Relaxed crystal structures

Ca3PtAs2 (Pnma), relaxed in r2SCAN:
{"group": "Pnma", "cell": {"a": 11.61, "b": 4.334, "c": 11.523}, "sites": [["Ca", "4c", 0.0554, 0.25, 0.1234], ["Ca", "4c", 0.2172, 0.25, 0.8075], ["Ca", "4c", 0.3802, 0.25, 0.0509], ["Pt", "4c", 0.1274, 0.25, 0.3668], ["As", "4c", 0.3093, 0.25, 0.4957], ["As", "4c", 0.487, 0.25, 0.8085]]}

Ca4As2Te (I-42d), relaxed in r2SCAN:
{"group": "I-42d", "cell": {"a": 9.134, "c": 9.054}, "sites": [["Ca", "16e", 0.9272, 0.1736, 0.3172], ["As", "8d", 0.6302, 0.25, 0.125], ["Te", "4a", 0, 0, 0]]}

Ca3LaAs3 (R3c), relaxed in r2SCAN:
{"group": "R3c", "cell": {"a": 12.772, "c": 7.875}, "sites": [["La", "6a", 0, 0, 0.136], ["Ca", "18b", 0.8815, 0.2557, 0.6283], ["As", "18b", 0.8336, 0.0421, 0.4208]]}

Ca3LaAs3 (P213), relaxed in r2SCAN:
{"group": "P2_13", "cell": {"a": 9.045}, "sites": [["Ca", "4a", 0.0658, 0.0658, 0.0658], ["Ca", "4a", 0.5698, 0.5698, 0.5698], ["Ca", "4a", 0.8136, 0.8136, 0.8136], ["La", "4a", 0.3159, 0.3159, 0.3159], ["As", "12b", 0.0003, 0.7499, 0.1235]]}

Ca3AlAs3 (Cmce), relaxed in r2SCAN:
{"group": "Cmce", "cell": {"a": 18.388, "b": 6.345, "c": 12.121}, "sites": [["Ca", "16g", 0.1783, 0.3135, 0.1316], ["Ca", "8f", 0, 0.1749, 0.3502], ["Al", "8d", 0.0862, 0, 0], ["As", "16g", 0.3396, 0.2833, 0.1224], ["As", "8f", 0, 0.218, 0.1075]]}

Ca3AlAs3 (P63/m), relaxed in r2SCAN:
{"group": "P6_3/m", "cell": {"a": 8.66, "c": 6.048}, "sites": [["Ca", "6h", 0.3564, 0.296, 0.25], ["Al", "2c", "1/3", "2/3", 0.25], ["As", "6h", 0.07, 0.38, 0.25]]}
